Relaxed point defects in Cu2ZnSiTe4 (I-42m)

Each is one defect in a periodic cell, named by the atoms that it adds and removes. Nearby atoms may have rearranged, and its site needn't be the most stable one. Unless it was free, the lattice is the bulk crystal's, which may come from another functional.

One interstitial Mn atom (Cu12MnSi6Te24Zn6, charge +3, atomic moments summing to 3.7 μB), relaxed in r2SCAN+rVV10:
49
Lattice="2.9735 -8.9206 -5.9212 2.9735 8.9206 -5.9212 8.9206 -2.9735 5.9212" pbc="T T T"
Cu 8.904 0.005 -8.874
Cu 6.06 -2.914 -8.79
Te 7.374 1.446 -7.462
Te 4.509 4.496 -7.486
Te 7.428 -4.514 -7.424
Te 4.508 -1.467 -7.428
Te 10.41 -1.43 -7.445
Zn 2.992 -8.884 -5.934
Si 5.924 -5.935 -5.938
Zn 8.895 -2.935 -5.886
Si 5.965 -0.003 -5.919
Zn 8.91 2.935 -5.926
Zn 3.101 2.963 -5.925
Si 5.926 5.95 -5.924
Te 7.349 -7.37 -4.37
Te 4.52 -4.487 -4.393
Te 10.436 -4.47 -4.362
Te 13.369 -1.4 -4.409
Te 4.49 1.392 -4.369
Te 10.451 1.431 -4.377
Te 7.396 4.506 -4.422
Te 4.505 7.412 -4.402
Te 7.392 -1.415 -4.343
Cu 12.04 -3.028 -3.054
Cu 5.879 3.023 -3.063
Cu 8.927 -5.954 -2.982
Cu 2.999 -5.927 -2.98
Cu 5.965 -2.974 -2.966
Cu 11.886 2.956 -2.958
Cu 2.952 -0.02 -2.937
Cu 8.948 0.002 -2.893
Cu 8.816 5.896 -2.873
Te 10.358 -7.481 -1.555
Te 7.452 -4.466 -1.565
Te 4.406 -1.566 -1.555
Te 10.427 -1.631 -1.563
Te 1.524 1.546 -1.58
Te 7.431 1.604 -1.561
Te 10.401 4.445 -1.555
Si 8.913 -8.915 -0.012
Zn 11.886 -5.975 -0.003
Si 8.916 -3.093 -0.009
Zn 5.791 0.017 -0.002
Mn 8.94 -0.011 -0.007
Si 8.918 3.091 -0.005
Te 7.424 -1.606 1.544
Te 10.42 1.626 1.55
Te 10.369 -4.453 1.556
Cu 8.914 0.017 2.899

One interstitial Mn atom (Cu12MnSi6Te24Zn6, charge +1, atomic moments summing to 3.9 μB), relaxed in r2SCAN+rVV10:
49
Lattice="2.9735 -8.9206 -5.9212 2.9735 8.9206 -5.9212 8.9206 -2.9735 5.9212" pbc="T T T"
Cu 5.946 2.979 -8.857
Cu 5.889 -3.02 -8.788
Cu 8.887 -0.043 -8.847
Te 7.379 -4.535 -7.419
Te 10.442 -1.461 -7.386
Te 4.486 -1.436 -7.416
Te 7.392 1.445 -7.442
Te 4.526 4.53 -7.447
Si 5.907 -5.957 -5.906
Zn 2.981 -2.961 -5.871
Zn 8.875 -3.018 -5.865
Si 5.952 0.001 -5.904
Zn 3.003 2.997 -5.917
Si 5.95 5.972 -5.866
Te 7.396 -7.406 -4.366
Te 7.404 -1.423 -4.369
Te 10.482 1.45 -4.354
Te 4.518 1.454 -4.387
Te 7.389 4.398 -4.377
Te 4.515 -4.505 -4.349
Te 10.447 -4.511 -4.35
Te 13.323 -1.434 -4.341
Te 4.369 7.384 -4.348
Cu 5.995 -2.983 -2.958
Cu 2.977 0.023 -2.973
Cu 8.958 -0.012 -2.957
Cu 8.937 -5.977 -2.927
Cu 11.885 -2.975 -2.924
Cu 5.92 2.944 -2.901
Cu 11.903 2.99 -2.918
Cu 8.886 5.924 -2.943
Te 4.451 -1.51 -1.578
Te 7.543 1.562 -1.559
Te 10.385 -7.476 -1.497
Te 7.488 -4.433 -1.527
Te 10.373 -1.523 -1.501
Te 1.523 1.511 -1.532
Te 10.361 4.426 -1.515
Zn 6.038 0.091 -0.077
Zn 11.847 -11.838 0.006
Si 8.952 -8.894 0.046
Zn 6.004 -5.987 0.004
Si 8.928 -2.985 0.002
Si 8.928 2.997 0.037
Mn 4.391 -1.538 1.41
Te 7.47 -1.512 1.549
Te 10.358 1.525 1.547
Te 10.351 -4.404 1.565
Cu 8.92 0.008 2.994

One interstitial Mn atom (Cu12MnSi6Te24Zn6, charge -1, atomic moments summing to 2.6 μB), loosely relaxed in r2SCAN+rVV10:
49
Lattice="2.9735 -8.9206 -5.9212 2.9735 8.9206 -5.9212 8.9206 -2.9735 5.9212" pbc="T T T"
Cu 5.951 2.961 -8.869
Cu 6.016 -2.94 -8.849
Cu 8.954 -0.002 -8.838
Te 4.55 -1.418 -7.459
Te 4.533 4.522 -7.464
Te 7.407 -4.517 -7.442
Te 10.456 -1.437 -7.414
Te 7.424 1.464 -7.44
Zn 8.878 -2.93 -5.955
Zn 3.045 2.937 -5.971
Si 5.925 -5.917 -5.881
Zn 3.045 -2.92 -5.925
Zn 14.835 -2.95 -5.907
Si 5.975 0.022 -5.909
Zn 8.919 2.982 -5.87
Si 5.951 5.969 -5.891
Te 7.42 -7.4 -4.376
Te 4.446 -4.461 -4.376
Te 10.428 -4.353 -4.391
Te 7.361 -1.474 -4.387
Te 13.349 -1.454 -4.36
Te 4.486 1.419 -4.396
Te 7.394 4.523 -4.362
Te 4.516 7.443 -4.387
Te 10.366 1.466 -4.309
Cu 8.89 -0.069 -2.955
Cu 2.977 -0.038 -2.957
Cu 5.911 2.977 -3.001
Cu 8.923 -5.88 -2.947
Cu 5.932 -2.996 -2.935
Cu 11.92 -2.945 -2.898
Cu 11.875 2.969 -2.932
Cu 8.915 5.966 -2.917
Te 10.515 -7.393 -1.615
Te 7.454 1.518 -1.605
Te 7.469 -4.419 -1.496
Te 4.437 -1.527 -1.507
Te 10.359 -1.532 -1.501
Te 1.543 1.499 -1.526
Te 10.359 4.421 -1.513
Si 8.929 -8.847 0.035
Zn 5.953 0.017 -0.003
Si 8.898 2.96 0.038
Si 8.96 -3.004 0.062
Te 10.413 -4.498 1.546
Te 7.46 -1.513 1.533
Te 10.537 1.52 1.506
Mn 7.564 1.634 1.494
Cu 9.031 -0.025 2.906

One interstitial Mn atom (Cu12MnSi6Te24Zn6, atomic moments summing to 3.3 μB), loosely relaxed in r2SCAN+rVV10:
49
Lattice="2.9735 -8.9206 -5.9212 2.9735 8.9206 -5.9212 8.9206 -2.9735 5.9212" pbc="T T T"
Cu 5.886 -3.02 -8.804
Cu 8.896 -0.007 -8.837
Cu 5.933 3.004 -8.837
Te 7.364 -4.538 -7.425
Te 4.481 -1.434 -7.435
Te 10.459 -1.446 -7.389
Te 7.393 1.466 -7.435
Te 4.517 4.535 -7.407
Zn 2.964 -8.86 -5.902
Si 5.883 -5.928 -5.853
Zn 2.976 -2.956 -5.886
Zn 8.881 -3.015 -5.909
Si 5.948 0.001 -5.912
Zn 2.992 2.992 -5.912
Te 7.406 -7.434 -4.408
Te 10.435 -4.509 -4.362
Te 4.447 -4.442 -4.353
Te 7.426 -1.423 -4.395
Te 4.517 1.457 -4.391
Te 7.407 4.398 -4.358
Te 13.331 -1.425 -4.34
Te 10.483 1.457 -4.339
Te 4.385 7.396 -4.328
Cu 8.919 -5.991 -2.953
Cu 6.021 -2.99 -2.994
Cu 2.974 0.034 -2.981
Cu 11.877 -2.969 -2.94
Cu 8.944 0 -2.941
Cu 5.925 2.937 -2.896
Cu 11.914 2.993 -2.9
Cu 8.917 5.927 -2.935
Te 4.458 -1.524 -1.627
Te 10.386 -7.472 -1.514
Te 7.505 -4.427 -1.534
Te 10.368 -1.53 -1.499
Te 1.533 1.527 -1.53
Te 7.497 1.523 -1.526
Te 10.37 4.427 -1.494
Zn 5.967 0 -0.054
Si 8.964 -8.875 0.05
Zn 6.02 -5.965 0.007
Si 8.954 -3.011 0.043
Si 3.009 -2.921 0.05
Si 8.911 2.979 0.031
Mn 4.383 -1.555 1.449
Te 7.461 -1.523 1.514
Te 10.402 -4.455 1.563
Te 10.345 1.516 1.552
Cu 8.904 -0.018 2.98

One interstitial Mn atom (Cu12MnSi6Te24Zn6, charge +2, atomic moments summing to 4.5 μB), loosely relaxed in r2SCAN+rVV10:
49
Lattice="2.9735 -8.9206 -5.9212 2.9735 8.9206 -5.9212 8.9206 -2.9735 5.9212" pbc="T T T"
Cu 8.916 0.022 -8.86
Cu 5.945 2.971 -8.876
Cu 6.086 -2.774 -8.683
Te 4.493 4.488 -7.467
Te 7.405 -4.483 -7.392
Te 4.442 -1.402 -7.382
Te 10.421 -1.43 -7.441
Te 7.375 1.443 -7.446
Si 5.916 -5.953 -5.924
Zn 8.963 -2.978 -5.873
Zn 14.827 -2.965 -5.922
Si 5.963 0.006 -5.899
Si 11.878 -0.002 -5.915
Zn 8.919 2.937 -5.913
Zn 3.058 3 -5.858
Si 5.912 5.942 -5.921
Te 7.369 -7.385 -4.381
Te 4.494 -4.516 -4.383
Te 7.382 -1.467 -4.373
Te 13.33 -1.42 -4.383
Te 4.477 1.403 -4.368
Te 10.43 1.416 -4.361
Te 7.428 4.558 -4.419
Te 4.519 7.441 -4.4
Te 10.47 -4.521 -4.338
Cu 5.803 3.147 -3.134
Cu 8.925 -5.971 -2.966
Cu 5.953 -3.004 -2.97
Cu 11.916 -2.943 -2.969
Cu 2.943 -0.032 -2.953
Cu 8.843 0.018 -2.898
Cu 11.867 2.941 -2.946
Cu 8.898 5.962 -2.892
Te 7.214 1.559 -1.703
Te 10.357 -7.513 -1.555
Te 7.459 -4.462 -1.552
Te 4.372 -1.595 -1.574
Te 10.342 -1.514 -1.48
Te 1.512 1.506 -1.549
Te 10.354 4.389 -1.533
Zn 5.788 -0.015 -0.06
Zn 11.854 -5.996 0.016
Si 8.9 -3.066 0.003
Mn 8.909 0.481 -0.01
Si 8.909 2.961 0.023
Te 7.471 -1.516 1.495
Te 10.337 -4.454 1.558
Te 10.579 1.63 1.714
Cu 8.987 0.03 2.888
